Relaxed crystal structures

Zr5FeAu2 (R-3m), relaxed in r2SCAN:
{"group": "R-3m", "cell": {"a": 4.831, "c": 23.758}, "sites": [["Zr", "3a", 0, 0, 0], ["Zr", "6c", 0, 0, 0.1359], ["Zr", "6c", 0, 0, 0.3905], ["Fe", "3b", 0, 0, 0.5], ["Au", "6c", 0, 0, 0.2635]]}

Zr5FeAu2 (P4mm), relaxed in r2SCAN:
{"group": "P4mm", "cell": {"a": 3.272, "c": 14.935}, "sites": [["Fe", "1a", 0, 0, 0], ["Zr", "1b", 0.5, 0.5, 0.099], ["Au", "1a", 0, 0, 0.2232], ["Zr", "1b", 0.5, 0.5, 0.3517], ["Zr", "1a", 0, 0, 0.4945], ["Au", "1b", 0.5, 0.5, 0.6201], ["Zr", "1a", 0, 0, 0.7474], ["Zr", "1b", 0.5, 0.5, 0.8899]]}

Zr5FeAu2 (I4/mcm), relaxed in r2SCAN:
{"group": "I4/mcm", "cell": {"a": 10.885, "c": 5.391}, "sites": [["Zr", "4b", 0, 0.5, 0.25], ["Zr", "16k", 0.0776, 0.2034, 0], ["Fe", "4a", 0, 0, 0.25], ["Au", "8h", 0.1644, 0.6644, 0]]}

Zr2Fe (I4/mmm), relaxed in r2SCAN:
{"group": "I4/mmm", "cell": {"a": 3.241, "c": 10.708}, "sites": [["Fe", "2a", 0, 0, 0], ["Zr", "4e", 0, 0, 0.3533]]}

Zr5FeAu2 (Pnma), relaxed in r2SCAN:
{"group": "Pnma", "cell": {"a": 11.158, "b": 7.393, "c": 7.822}, "sites": [["Zr", "8d", 0.0662, 0.0442, 0.1795], ["Zr", "4c", 0.2114, 0.25, 0.8361], ["Zr", "4c", 0.2948, 0.25, 0.4033], ["Zr", "4c", 0.0152, 0.25, 0.5434], ["Au", "8d", 0.3265, 0.042, 0.0919], ["Fe", "4c", 0.488, 0.25, 0.5776]]}

Zr5FeAu2 (Cmcm), relaxed in r2SCAN:
{"group": "Cmcm", "cell": {"a": 14.106, "b": 8.313, "c": 5.484}, "sites": [["Zr", "8e", 0.3482, 0, 0], ["Zr", "4c", 0, 0.2438, 0.25], ["Zr", "8g", 0.1166, 0.8703, 0.25], ["Fe", "4c", 0, 0.6075, 0.25], ["Au", "8g", 0.2983, 0.6965, 0.25]]}

Zr5FeAu2 (Fmmm), relaxed in r2SCAN:
{"group": "Fmmm", "cell": {"a": 15.325, "b": 15.417, "c": 5.453}, "sites": [["Zr", "8i", 0, 0, 0.2481], ["Zr", "16o", 0.103, 0.171, 0], ["Zr", "16o", 0.3172, 0.096, 0], ["Au", "8f", 0.25, 0.25, 0.25], ["Fe", "8g", 0.1675, 0, 0], ["Au", "8h", 0, 0.3302, 0]]}
